Relaxed surfaces of SbBi3Se6 (R-3m)

Miller indices refer to the conventional cell with roughly a = 8.2 Å, c = 29.2 Å. A slab's termination, or an adsorbate's site, needn't be the most stable one. Unless it was free, the lattice is the bulk crystal's, which may come from another functional.

A (0001) slab with H added as an adsorbate (6 Bi, 1 H, 2 Sb and 12 Se atoms, net moment 0.5 μB), relaxed in RPBE with the first 12 atoms held:
21
Lattice="8.2336 0 0 -4.1168 7.1305 0 0 0 21.5562" pbc="T T F"
Se 0 0 5.917
Se 4.117 0.076 5.953
Se 2.124 3.527 5.953
Se 6.109 3.527 5.953
Bi 0 2.365 7.544
Sb 4.117 2.377 7.544
Bi -2.068 5.948 7.544
Bi 2.068 5.948 7.544
Se 2.058 1.188 9.528
Se 6.175 1.188 9.528
Se 0 4.754 9.528
Se 4.117 4.754 9.528
Sb 8.147 0.052 11.34
Bi 4.121 0.016 11.528
Bi 2.062 3.565 11.458
Bi 6.165 3.555 11.532
Se -0.018 2.253 13.011
Se 2.159 6.02 13.008
Se 4.107 2.383 13.118
Se -1.809 5.801 13.435
H -0.674 5.149 14.166

A (0001) slab with H added as an adsorbate (6 Bi, 1 H, 2 Sb and 12 Se atoms, net moment 0.5 μB), relaxed in RPBE with the first 12 atoms held:
21
Lattice="8.2336 0 0 -4.1168 7.1305 0 0 0 21.5562" pbc="T T F"
Se 0 0 5.917
Se 4.117 0.076 5.953
Se 2.124 3.527 5.953
Se 6.109 3.527 5.953
Bi 0 2.365 7.544
Sb 4.117 2.377 7.544
Bi -2.068 5.948 7.544
Bi 2.068 5.948 7.544
Se 2.058 1.188 9.528
Se 6.175 1.188 9.528
Se 0 4.754 9.528
Se 4.117 4.754 9.528
Bi -0.003 7.051 11.321
Sb 0.005 0.003 11.462
Bi -2.058 3.571 11.529
Bi 2.066 3.578 11.526
Se -2.078 6.005 13.019
Se 2.076 6.015 13.012
Se 0.011 2.312 13.061
Se 4.12 2.648 13.453
H 4.096 3.989 14.115

A (0001) slab with H added as an adsorbate (6 Bi, 1 H, 2 Sb and 12 Se atoms), relaxed in RPBE with the first 12 atoms held:
21
Lattice="8.2336 0 0 -4.1168 7.1305 0 0 0 21.5562" pbc="T T F"
Se 0 0 5.917
Se 4.117 0.076 5.953
Se 2.124 3.527 5.953
Se 6.109 3.527 5.953
Bi 0 2.365 7.544
Sb 4.117 2.377 7.544
Bi -2.068 5.948 7.544
Bi 2.068 5.948 7.544
Se 2.058 1.188 9.528
Se 6.175 1.188 9.528
Se 0 4.754 9.528
Se 4.117 4.754 9.528
Bi 6.098 3.521 11.329
Bi 4.179 0.054 11.378
Bi 2.138 3.592 11.375
Se 4.083 2.358 13.058
Se 2.161 6.001 13.203
Sb 0.34 0.196 13.321
Se -0.124 2.943 13.326
Se -1.628 5.552 13.327
H 0.261 0.148 15.048

A (0001) slab (6 Bi, 2 Sb and 12 Se atoms), relaxed in RPBE with the first 12 atoms held:
20
Lattice="8.2336 0 0 -4.1168 7.1305 0 0 0 21.5562" pbc="T T F"
Se 0 0 5.917
Se 4.117 0.076 5.953
Se 2.124 3.527 5.953
Se 6.109 3.527 5.953
Bi 0 2.365 7.544
Sb 4.117 2.377 7.544
Bi -2.068 5.948 7.544
Bi 2.068 5.948 7.544
Se 2.058 1.188 9.528
Se 6.175 1.188 9.528
Se 0 4.754 9.528
Se 4.117 4.754 9.528
Sb 0.005 0.003 11.498
Bi 4.118 0.007 11.514
Bi 2.065 3.563 11.514
Bi 6.166 3.56 11.509
Se -0.003 2.301 13.085
Se 4.115 2.376 13.127
Se -2.125 5.977 13.085
Se 2.122 5.979 13.083
